Relaxed surfaces of Sc4SbTe3 (P63/mmc)

Miller indices refer to the conventional cell with roughly a = 8.3 Å, c = 6.8 Å. A slab's termination, or an adsorbate's site, needn't be the most stable one. Unless it was free, the lattice is the bulk crystal's, which may come from another functional.

A (10-10) slab (4 Sb, 16 Sc and 12 Te atoms), relaxed in r2SCAN with the first 12 atoms held:
32
Lattice="6.8069 0 0 0 8.3692 0 0 0 28.1918" pbc="T T F"
Sc 0 2.092 12.278
Sc 3.403 2.092 12.278
Sc 0 6.277 12.278
Sc 3.403 6.277 12.278
Te 1.702 0 13.494
Sb 1.702 4.185 13.486
Te 5.105 2.085 14.698
Te 5.105 6.284 14.698
Sc 0 0 15.902
Sc 3.403 0 15.902
Sc 0 4.185 15.902
Sc 3.403 4.185 15.902
Te 5.105 2.087 7.391
Te 5.105 6.282 7.391
Sc 3.521 4.185 8.73
Sc 6.69 4.185 8.73
Sc 3.534 0 8.791
Sc 6.676 0 8.791
Te 1.702 2.099 9.798
Te 1.702 6.271 9.798
Te 5.105 4.185 11.123
Sb 5.105 0 11.162
Te 1.702 2.087 17.042
Te 1.702 6.282 17.042
Te 5.105 0 18.351
Sb 5.105 4.185 18.392
Sc 0.115 2.089 19.445
Sc 3.288 2.089 19.445
Sc 0.115 6.28 19.445
Sc 3.288 6.28 19.445
Sb 1.702 0 20.691
Te 1.702 4.185 20.769

A (10-11) slab (6 Sb, 24 Sc and 18 Te atoms), relaxed in r2SCAN with the first 16 atoms held:
48
Lattice="8.3692 0 0 4.1846 9.9431 0 0 0 28.1341" pbc="T T F"
Te 2.085 4.947 12.412
Te 6.284 4.947 12.412
Sc 2.092 2.018 12.828
Sc 6.277 2.018 12.828
Sc 4.185 6.99 12.828
Sc 8.369 6.99 12.828
Te 6.284 9.032 13.244
Te 10.455 9.032 13.244
Te 4.185 2.297 14.901
Sb 8.369 2.303 14.895
Sc 2.092 4.348 15.309
Sc 6.277 4.348 15.309
Sc 4.185 9.32 15.309
Sc 8.369 9.32 15.309
Sb 4.185 6.394 15.722
Te 8.369 6.399 15.717
Te 2.09 0.183 7.36
Te 6.279 0.183 7.36
Sc 4.185 2.125 8.044
Sc 8.369 2.147 8.015
Te 2.091 4.342 8.058
Te 6.278 4.342 8.058
Sc 6.253 7.277 8.13
Sc 10.485 7.277 8.13
Sb 4.185 7.617 9.991
Te 8.369 7.611 9.97
Sc 8.369 4.676 10.235
Sc 4.185 4.665 10.259
Sc 6.274 9.686 10.32
Sc 10.464 9.686 10.32
Sb 4.185 1.76 10.813
Te 8.369 1.767 10.795
Te 6.285 9.59 17.348
Te 10.453 9.59 17.348
Sc 4.185 1.682 17.821
Sc 8.369 1.676 17.804
Sc 6.267 6.675 17.874
Sc 10.471 6.675 17.874
Te 2.091 3.731 18.16
Te 6.278 3.731 18.16
Sc 4.185 4.065 20.011
Sb 8.369 7.002 20.041
Sc 8.369 4.067 20.058
Te 4.185 6.981 20.057
Sc 6.277 9.206 20.165
Sc 10.462 9.206 20.165
Sb 8.369 1.223 20.734
Te 4.185 1.235 20.756

A (11-22) slab (8 Sb, 32 Sc and 24 Te atoms), relaxed in r2SCAN:
64
Lattice="10.7878 0 0 0 14.4958 0 0 0 25.4703" pbc="T T F"
Te 6.975 1.097 7.286
Te 1.582 13.372 7.299
Sc 9.706 0.194 7.726
Sc 4.287 14.381 7.73
Sb 0.009 2.59 8.644
Te 5.389 11.923 8.606
Sb 5.296 4.752 8.701
Te 10.676 9.725 8.67
Sc 7.901 3.476 8.866
Sc 2.494 11.048 8.924
Sc 2.732 3.496 9.004
Sc 8.086 10.985 9.066
Te 9.067 6.071 9.904
Te 3.645 8.43 9.908
Sc 1.15 0.062 10.008
Sc 6.528 14.404 9.979
Te 3.848 1.172 10.201
Sc 6.257 7.031 10.192
Sc 0.871 7.451 10.227
Te 9.231 13.324 10.178
Sc 4.79 10.823 11.339
Sc 4.839 3.65 11.44
Sc 10.184 3.685 11.357
Te 2.093 4.911 11.389
Sb 7.47 9.571 11.392
Sc 10.236 10.827 11.423
Te 7.518 2.379 11.455
Sb 2.115 12.112 11.476
Te 0.498 1.237 12.643
Sc 8.61 7.189 12.637
Sc 3.197 7.304 12.635
Te 5.899 13.265 12.645
Sc 8.589 0.056 12.836
Te 5.887 6.017 12.825
Te 0.5 8.485 12.827
Sc 3.176 14.437 12.833
Sc 1.55 3.579 14.047
Sb 9.671 4.864 13.995
Te 4.268 9.627 14.015
Sc 6.947 10.898 14.03
Sb 4.316 2.323 14.078
Sc 6.996 3.575 14.131
Sc 1.602 10.933 14.114
Te 9.693 12.159 14.081
Sc 0.127 0.203 15.244
Te 2.555 6.076 15.292
Te 7.938 8.42 15.269
Sc 5.529 14.279 15.278
Sc 5.258 7.157 15.491
Sc 10.636 7.31 15.462
Te 8.141 1.182 15.562
Te 2.719 13.319 15.567
Sc 3.7 3.737 16.404
Sc 9.292 3.8 16.546
Sc 9.054 10.744 16.467
Sc 3.885 10.724 16.604
Te 1.11 2.477 16.801
Sb 0.989 9.838 16.826
Sb 6.49 12 16.769
Te 6.398 4.675 16.864
Sc 7.499 7.133 17.741
Sc 2.08 7.442 17.744
Te 10.204 6.124 18.171
Te 4.811 8.345 18.184

A (11-22) slab (8 Sb, 32 Sc and 24 Te atoms), relaxed in r2SCAN with the first 32 atoms held:
64
Lattice="10.7878 0 0 0 14.4958 0 0 0 24.1457" pbc="T T F"
Sc 2.147 0 10.095
Sc 7.541 0 10.095
Te 10.244 1.204 10.09
Te 4.85 6.044 10.09
Sc 2.147 7.248 10.095
Sc 7.541 7.248 10.095
Te 10.233 8.452 10.099
Te 4.839 13.292 10.099
Te 3.221 2.408 11.415
Sc 0.524 3.624 11.415
Sc 5.918 3.624 11.415
Te 8.615 4.84 11.415
Sb 3.221 9.664 11.415
Sc 0.524 10.872 11.415
Sc 5.918 10.872 11.415
Sb 8.615 12.08 11.415
Sc 4.295 0 12.735
Sc 9.689 0 12.735
Te 6.987 1.204 12.739
Te 1.593 6.044 12.739
Sc 4.295 7.248 12.735
Sc 9.689 7.248 12.735
Te 6.997 8.452 12.731
Te 1.603 13.292 12.731
Sb 10.763 2.416 14.055
Sc 2.672 3.624 14.055
Sc 8.066 3.624 14.055
Sb 5.369 4.832 14.055
Te 10.763 9.656 14.055
Sc 2.672 10.872 14.055
Sc 8.066 10.872 14.055
Te 5.369 12.088 14.055
Te 2.668 1.09 7.314
Te 8.062 6.158 7.314
Te 2.675 8.369 7.309
Te 8.069 13.375 7.309
Sc 5.407 0.189 7.71
Sc 0.013 7.059 7.71
Sc 5.394 7.401 7.713
Sc 0 14.343 7.713
Sb 6.495 2.531 8.713
Sb 1.101 4.717 8.713
Te 6.495 9.779 8.698
Te 1.101 11.965 8.698
Sc 3.704 3.443 8.85
Sc 9.098 3.805 8.85
Sc 3.702 10.673 8.886
Sc 9.096 11.071 8.886
Sc 6.496 0.179 15.292
Sc 1.102 7.069 15.292
Sc 6.515 7.443 15.309
Sc 1.121 14.3 15.309
Te 3.728 1.104 15.439
Te 9.121 6.144 15.439
Te 3.711 8.347 15.447
Te 9.105 13.397 15.447
Sc 4.846 3.487 16.424
Sc 10.239 3.761 16.424
Sc 4.797 10.737 16.484
Sc 10.191 11.007 16.484
Te 7.548 2.497 16.833
Te 2.154 4.751 16.833
Sb 7.515 9.777 16.807
Sb 2.121 11.967 16.807

A (20-21) slab (8 Sb, 32 Sc and 24 Te atoms), relaxed in r2SCAN with the first 28 atoms held:
64
Lattice="8.3692 0 0 4.1846 15.4229 0 0 0 27.6954" pbc="T T F"
Sb 4.185 3.371 11.982
Te 8.369 3.375 11.975
Te 6.284 11.081 11.985
Te 10.455 11.081 11.985
Sc 2.092 1.301 12.248
Sc 6.277 1.301 12.248
Sc 4.185 9.013 12.248
Sc 8.369 9.013 12.248
Te 2.085 6.945 12.511
Te 6.284 6.945 12.511
Sb 4.185 14.654 12.515
Te 8.369 14.651 12.522
Sc 2.092 4.305 13.848
Sc 6.277 4.305 13.848
Sc 4.185 12.017 13.848
Sc 8.369 12.017 13.848
Te 2.099 1.666 15.184
Te 6.27 1.666 15.184
Sb 4.185 9.379 15.181
Te 8.369 9.383 15.174
Sc 2.092 7.31 15.447
Sc 6.277 7.31 15.447
Sc 4.185 15.021 15.447
Sc 8.369 15.021 15.447
Te 4.185 5.236 15.721
Sb 8.369 5.24 15.714
Te 6.284 12.953 15.71
Te 10.455 12.953 15.71
Sc 6.242 7.609 8.009
Sc 12.529 15.38 7.972
Te 6.274 4.931 8.655
Te 2.073 5.052 8.654
Te 4.194 12.698 8.689
Sb 8.372 12.745 8.728
Sc 8.456 2.959 9.161
Sc 4.079 3.065 9.233
Sc 6.376 10.707 9.177
Sc 10.381 10.78 9.178
Te 2.196 0.921 9.272
Te 6.167 1.002 9.274
Te 8.463 8.632 9.284
Sb 4.102 8.729 9.255
Sc 4.16 6.028 10.576
Sc 8.371 6 10.555
Sc 6.302 13.709 10.579
Sc 10.443 13.743 10.575
Sc 4.194 2.598 17.14
Sc 8.343 2.616 17.109
Sc 6.247 10.332 17.101
Sc 10.499 10.302 17.104
Te 2.184 7.627 18.441
Te 6.167 7.701 18.438
Te 8.463 15.344 18.417
Sb 12.464 15.382 18.421
Sc 4.271 5.548 18.492
Sc 8.277 5.657 18.488
Sc 6.224 13.331 18.523
Sc 10.542 13.258 18.51
Te 6.279 3.571 19.043
Te 2.084 3.679 19.043
Te 4.196 11.273 19.017
Sb 8.375 11.353 18.983
Sc 2.08 0.995 19.687
Sc 8.375 8.719 19.738

A (30-31) slab (10 Sb, 40 Sc and 30 Te atoms), relaxed in r2SCAN with the first 36 atoms held:
80
Lattice="8.3692 0 0 4.1846 21.6687 0 0 0 27.4225" pbc="T T F"
Sb 4.185 4.003 11.434
Te 8.369 4.006 11.427
Te 2.085 7.616 11.431
Te 6.284 7.616 11.431
Sc 2.092 1.995 12.004
Sc 6.277 1.995 12.004
Sc 4.185 12.83 12.004
Sc 8.369 12.83 12.004
Te 6.284 18.043 12.577
Te 10.455 18.043 12.577
Sb 4.185 21.656 12.573
Te 8.369 21.654 12.58
Sc 2.092 5.203 13.142
Sc 6.277 5.203 13.142
Sc 4.185 16.037 13.142
Sc 8.369 16.037 13.142
Sb 4.185 10.418 13.711
Te 8.369 10.42 13.704
Te 6.284 14.031 13.707
Te 10.455 14.031 13.707
Sc 2.092 8.41 14.28
Sc 6.277 8.41 14.28
Sc 4.185 19.244 14.28
Sc 8.369 19.244 14.28
Sb 8.369 6.402 14.85
Te 2.099 2.789 14.853
Te 6.27 2.789 14.853
Te 4.185 6.4 14.857
Sc 4.185 0.783 15.419
Sc 8.369 0.783 15.419
Sc 6.277 11.617 15.419
Sc 10.461 11.617 15.419
Sb 4.185 16.833 15.988
Te 8.369 16.835 15.981
Te 6.284 20.445 15.984
Te 10.455 20.445 15.984
Sc 0.006 0.036 7.717
Sc 8.363 21.657 7.746
Te 2.095 5.305 7.939
Te 6.277 5.307 7.94
Sc 8.372 3.327 8.615
Sc 4.185 3.335 8.671
Te 4.197 19.198 9.025
Sb 8.369 19.195 9.046
Te 2.093 1.298 9.14
Te 6.278 1.297 9.131
Sc 6.254 14.03 9.174
Sc 8.373 6.332 9.748
Sc 4.182 6.306 9.791
Sc 6.306 17.25 9.866
Sc 10.456 17.328 9.86
Te 6.28 11.48 10.223
Te 10.455 11.595 10.217
Sb 4.095 15.285 10.245
Te 8.469 15.248 10.265
Sc 6.265 20.482 10.793
Sc 10.478 20.486 10.791
Sc 4.108 9.649 11.016
Sc 8.443 9.64 10.975
Sc 6.273 14.748 16.461
Sc 10.466 14.75 16.453
Sc 8.331 4.017 16.626
Sc 4.195 4.013 16.656
Sb 8.368 12.881 17.047
Te 4.182 12.844 17.147
Te 2.085 9.196 17.176
Te 6.271 9.262 17.164
Sc 4.247 7.293 17.493
Sc 8.288 7.287 17.467
Sc 6.282 18.139 17.674
Sc 10.467 18.12 17.675
Te 4.268 1.541 18.304
Sb 8.291 1.521 18.325
Te 2.087 5.374 18.346
Te 6.258 5.322 18.352
Sc 6.3 21.169 18.735
Sc 10.459 21.101 18.751
Sc 2.067 2.819 19.381
Te 4.198 19.194 19.448
Sb 8.374 19.207 19.381

A (30-32) slab (12 Sb, 48 Sc and 36 Te atoms), relaxed in r2SCAN with the first 48 atoms held:
96
Lattice="8.3692 0 0 0 25.0426 0 0 0 27.7055" pbc="T T F"
Sc 0 5.551 11.39
Sc 4.185 5.551 11.39
Te 2.099 15.987 11.387
Te 6.27 15.987 11.387
Sc 0 18.072 11.39
Sc 4.185 18.072 11.39
Te 2.099 20.156 11.393
Te 6.27 20.156 11.393
Sc 2.092 0.678 12.375
Sc 6.277 0.678 12.375
Te 0 2.769 12.369
Sb 4.185 2.764 12.375
Sc 2.092 13.199 12.375
Sc 6.277 13.199 12.375
Sb 0 23.633 12.375
Te 4.185 23.629 12.382
Te 2.085 6.241 13.357
Te 6.284 6.241 13.357
Sc 0 8.326 13.36
Sc 4.185 8.326 13.36
Te 2.085 10.41 13.363
Te 6.284 10.41 13.363
Sc 0 20.847 13.36
Sc 4.185 20.847 13.36
Sc 2.092 3.453 14.345
Sc 6.277 3.453 14.345
Sb 4.185 13.887 14.345
Sc 2.092 15.974 14.345
Sc 6.277 15.974 14.345
Sb 0 18.061 14.345
Te 4.185 18.066 14.339
Te 0 13.883 14.352
Te 2.099 0.664 15.334
Te 6.27 0.664 15.334
Sc 0 11.101 15.33
Sc 4.185 11.101 15.33
Te 2.099 21.538 15.327
Te 6.27 21.538 15.327
Sc 0 23.622 15.33
Sc 4.185 23.622 15.33
Sb 0 4.141 16.315
Te 4.185 4.137 16.322
Sc 2.092 6.228 16.315
Sc 6.277 6.228 16.315
Te 0 8.32 16.309
Sb 4.185 8.315 16.315
Sc 2.092 18.749 16.315
Sc 6.277 18.749 16.315
Sc 0 24.742 8.054
Te 0 22.013 8.34
Te 4.185 17.842 8.38
Sb 0 17.932 8.407
Sb 4.185 22.003 8.393
Sc 2.164 19.911 8.574
Sc 6.205 19.911 8.574
Te 2.187 0.726 9.373
Te 6.182 0.726 9.373
Te 2.076 4.844 9.377
Te 6.293 4.844 9.377
Sc 0 2.786 9.549
Sc 4.185 2.868 9.597
Sc 0 15.31 9.606
Sc 4.185 15.288 9.669
Sb 0 12.483 10.273
Te 4.185 12.475 10.261
Sc 2.124 22.926 10.301
Sc 6.245 22.926 10.301
Te 0 8.339 10.397
Sb 4.185 8.363 10.422
Sc 2.093 10.314 10.539
Sc 6.276 10.314 10.539
Sc 0 13.834 17.132
Sc 4.185 13.942 17.152
Sc 0 1.395 17.419
Te 1.992 15.935 17.353
Te 6.377 15.935 17.353
Sc 4.185 1.351 17.465
Te 2.094 11.817 17.48
Te 6.276 11.817 17.48
Sc 2.101 8.998 18.034
Sc 6.268 8.998 18.034
Sc 1.985 21.501 18.166
Sc 6.384 21.501 18.166
Te 4.185 23.468 18.156
Te 0 19.417 18.351
Sb 4.185 19.541 18.352
Sb 0 23.663 18.546
Sc 4.185 16.822 18.775
Sc 0 4.45 19.061
Sc 4.185 4.466 19.09
Te 2.099 2.384 19.435
Te 6.27 2.384 19.435
Te 2.089 6.458 19.368
Te 6.281 6.458 19.368
Sc 2.4 24.696 19.869
Sc 5.97 24.696 19.869
